Relaxed surfaces of Cu2PLiSe4 (I-4)

Miller indices refer to the conventional cell with roughly a = 5.5 Å, c = 10.8 Å. A slab's termination, or an adsorbate's site, needn't be the most stable one. Unless it was free, the lattice is the bulk crystal's, which may come from another functional.

A (101) slab (12 Cu, 6 Li, 6 P and 24 Se atoms), relaxed in r2SCAN+rVV10 with the first 18 atoms held:
48
Lattice="6.7333 0 0 -2.2838 10.0021 0 0 0 28.8464" pbc="T T F"
Cu 4.509 0.99 11.972
Cu 0 5.991 11.972
Se 2.259 0.447 12.704
Se 4.484 5.448 12.704
Cu 1.142 2.487 13.198
Cu 3.367 7.488 13.198
Se 5.612 2.11 13.821
Se 1.103 7.111 13.821
P 4.509 3.985 14.423
P 0 8.986 14.423
Se 2.377 3.481 14.97
Se 4.602 8.482 14.97
Li 5.65 0.482 15.649
Li 1.142 5.483 15.649
Se 5.561 4.901 16.198
Se 1.053 9.902 16.198
Cu 2.284 1.979 16.874
Cu 4.509 6.98 16.874
Se 1.889 9.21 7.647
Se -0.138 4.426 7.761
Cu 6.094 0.301 8.067
Se 1.236 1.356 8.739
Se 3.231 6.153 8.66
Cu 3.635 1.157 8.772
Cu -1.211 6.18 8.871
P 0.042 3.164 9.494
P 2.191 7.918 9.512
Se 4.66 2.598 10.208
Se 0.047 7.577 10.191
Li 3.372 4.663 10.613
Li -1.161 9.683 10.616
Se 3.291 8.905 11.245
Se 1.122 3.963 11.318
Se 0.05 1.505 17.594
Se 2.253 6.472 17.605
Cu 5.646 3.538 18.152
Cu 1.116 8.487 18.165
Se 3.361 3.099 18.722
Se -1.185 8.123 18.71
P 0.098 0.077 19.342
P 2.208 4.957 19.297
Se 2.298 9.798 19.784
Se 0.148 4.492 19.932
Li -1.237 6.49 20.538
Cu 2.568 7.754 20.648
Li 3.106 1.672 20.703
Se 0.908 0.692 21.235
Se 3.174 5.672 21.212

A (101) slab (6 Cu, 3 Li, 3 P and 12 Se atoms), relaxed in r2SCAN+rVV10 with the first 8 atoms held:
24
Lattice="5.4736 0 0 -2.7368 6.1521 0 0 0 28.1699" pbc="T T F"
Cu 2.737 3.717 11.972
Se 4.147 1.882 12.704
Cu 2.737 0.032 13.198
Se 1.265 4.27 13.821
P 0 2.5 14.423
Se 1.327 0.757 14.97
Li 2.737 4.967 15.649
Se -1.265 3.089 16.198
Se -0.967 4.127 7.482
Cu 2.76 5.467 7.917
Cu 2.961 2.859 8.632
Se 3.838 0.612 8.715
P -0.041 4.914 9.497
Se 1.292 3.161 10.154
Li -0.142 1.19 10.661
Se -1.3 5.538 11.285
Cu 2.76 1.26 16.89
Se 1.4 5.577 17.584
Cu -0.039 3.753 18.161
Se 1.264 1.815 18.668
P -0.015 0.038 19.364
Se -1.449 4.477 19.895
Li 2.793 2.365 20.536
Se 4.437 0.585 21.159

A (211) slab (10 Cu, 5 Li, 5 P and 20 Se atoms), relaxed in r2SCAN+rVV10 with the first 16 atoms held:
40
Lattice="6.7333 0 0 0.0591 10.2594 0 0 0 26.6854" pbc="T T F"
Se 1.181 4.429 11.074
Cu 5.65 5.136 11.252
Se 0.025 0.614 11.547
Cu 4.509 1.473 11.849
Se 5.74 7.373 12.053
Li 3.426 8.069 12.447
Se 4.415 3.735 12.723
P 2.284 4.406 13.044
Se 3.405 0.036 13.464
Cu 1.142 0.743 13.641
Se 2.308 6.48 13.936
Cu 0.059 7.339 14.239
Se 1.231 2.98 14.442
Li 5.65 3.676 14.836
Se 6.699 9.601 15.113
P 4.509 0.013 15.434
Se 6.362 2.568 7.623
Cu 5.898 0.432 8.108
P 4.248 3.195 8.15
Se 5.701 8.543 8.719
Se 4.646 5.236 9.07
Cu 3.847 9.812 9.394
Se 3.344 1.764 9.761
Li 0.895 2.216 9.776
Cu 2.648 5.915 10.012
Se 2.247 8.211 10.178
P 0.083 8.782 10.677
Se 5.741 5.931 15.792
Cu 3.435 6.612 16.037
Se 4.496 2.067 16.375
Cu 2.162 2.895 16.722
Se 3.409 8.9 16.784
Li 0.952 9.614 17.427
Se 2.337 5.179 17.602
Cu 6.325 2.378 17.788
P 0.169 5.829 17.782
Se 1.53 1.527 18.489
Li 4.336 6.94 18.555
Se 5.726 4.384 18.948
Se 0.06 7.702 18.881

A (112) slab (8 Cu, 4 Li, 4 P and 16 Se atoms), relaxed in r2SCAN+rVV10 with the first 12 atoms held:
32
Lattice="6.7333 0 0 0 7.7408 0 0 0 26.6916" pbc="T T F"
Cu 2.284 0 12.494
Cu 5.65 1.935 12.494
P 2.284 3.87 12.494
Li 5.65 5.806 12.494
Se 3.387 2.038 13.216
Se 0.152 3.827 13.237
Se 3.337 5.703 13.287
Se 0.035 0.044 13.404
P 0.059 0 15.661
Li 3.426 1.935 15.661
Cu 0.059 3.87 15.661
Cu 3.426 5.806 15.661
Se 4.466 0.227 7.12
Li 1.196 1.882 8.823
P 4.558 0.052 9.198
Se 5.67 5.878 9.945
Cu 4.56 3.801 9.979
Cu 1.235 6.032 10.016
Se 2.461 0.209 10.111
Se 5.771 1.804 10.108
Se 2.218 3.927 10.231
Se 4.665 7.707 16.359
Se 1.131 1.822 16.455
Se 1.16 5.925 16.452
Se 4.527 3.919 16.577
Cu 0.74 2.425 18.64
Cu 5.034 0.052 18.695
P 4.379 3.918 18.839
Li 0.865 5.728 18.944
Se 2.298 3.787 19.669
Se 5.449 2.117 19.772
Se 5.232 5.75 19.852

A (123) slab (12 Cu, 6 Li, 6 P and 24 Se atoms), relaxed in r2SCAN+rVV10 with the first 18 atoms held:
48
Lattice="6.7333 0 0 -2.2248 12.0354 0 0 0 26.0124" pbc="T T F"
Li 3.426 8.101 10.795
Se 5.689 4.079 11.144
Cu 0.059 6.234 11.304
Se 2.191 2.347 11.594
Cu 3.426 4.367 11.813
Se 5.74 0.523 12.039
P 0.059 2.5 12.322
Se 0.084 10.52 12.474
Li 3.426 0.633 12.831
Se 3.464 8.646 13.181
Cu 4.568 10.802 13.341
Se -0.034 6.915 13.631
Cu 1.201 8.935 13.85
Se 3.515 5.091 14.076
P 4.568 7.068 14.359
Se 0.084 3.052 14.511
Li 1.201 5.201 14.868
Se 3.464 1.178 15.218
Se 1.403 6.506 6.822
Se 4.655 5.184 7.512
Se 1.658 3.207 7.867
Se 4.6 1.267 7.984
Cu 1.668 8.315 8.132
Cu -0.522 6.8 8.155
P 2.561 5.178 8.263
Li 5.89 3.272 8.694
Se -1.029 11.577 9.006
Cu 2.66 1.524 9.251
Se 2.144 9.963 9.593
Cu 5.683 0.223 9.686
Se -1.015 8.027 10.022
P 0.008 10.057 10.291
Se 2.334 5.933 10.407
Cu 4.562 3.338 15.406
Se 4.464 11.468 15.635
Cu 1.209 1.477 15.936
Se 1.123 9.706 16.092
P 2.348 11.619 16.44
Se 4.62 7.658 16.544
Cu 2.283 7.8 16.765
Li -1.119 9.987 17.219
Cu 5.583 5.669 17.316
Se 1.143 5.837 17.294
Se 4.306 3.842 17.753
Se 1.196 2.232 18.193
P 2.185 4.183 18.586
Se 2.4 11.79 18.579
Li 5.554 2.041 18.838

A (213) slab (12 Cu, 6 Li, 6 P and 24 Se atoms), relaxed in r2SCAN+rVV10 with the first 18 atoms held:
48
Lattice="6.7333 0 0 2.2248 12.0354 0 0 0 26.0817" pbc="T T F"
Se 5.561 0.726 10.864
Cu 1.142 4.768 11.144
Se 2.259 2.703 11.524
P 4.509 6.635 11.653
Se 5.612 4.677 11.867
Li 7.875 8.502 12.162
Se 2.377 6.397 12.358
Cu 4.509 10.369 12.672
Se 5.561 8.194 12.901
Cu 5.65 0.2 13.181
Se 2.259 10.171 13.561
P 2.284 2.067 13.69
Se 3.387 0.109 13.904
Li 5.65 3.934 14.199
Se 6.886 1.829 14.395
Cu 2.284 5.801 14.709
Se 3.337 3.627 14.938
Cu 5.65 7.668 15.218
P 6.763 3.863 7.344
Se 1.061 1.866 7.434
Se 6.606 11.756 7.479
Cu 3.356 1.82 7.744
Li 3.401 5.619 7.914
Se 4.688 3.624 8.342
Se 1.151 5.303 8.798
Cu 6.724 7.268 9.176
Se 4.403 7.318 9.493
P 6.688 11.254 9.565
Se 7.826 9.25 9.738
Li 1.045 1.216 9.819
Cu 3.386 9.382 9.815
Se 4.586 11.203 10.434
Cu 4.503 2.886 10.623
Se 6.778 5.584 15.574
P 2.289 9.609 15.727
Se 3.352 7.594 15.969
Se 6.791 9.524 16.25
Li 5.494 11.809 16.363
Cu 6.585 1.176 16.784
Se 3.186 11.025 17.13
Cu 3.48 2.806 17.201
P 6.744 4.737 17.713
Cu 7.023 7.886 17.759
Se 4.615 0.971 18.005
Se 1.144 2.825 18.001
Li 3.206 6.585 18.242
Se 4.653 4.515 18.418
Se 7.591 6.23 19.167
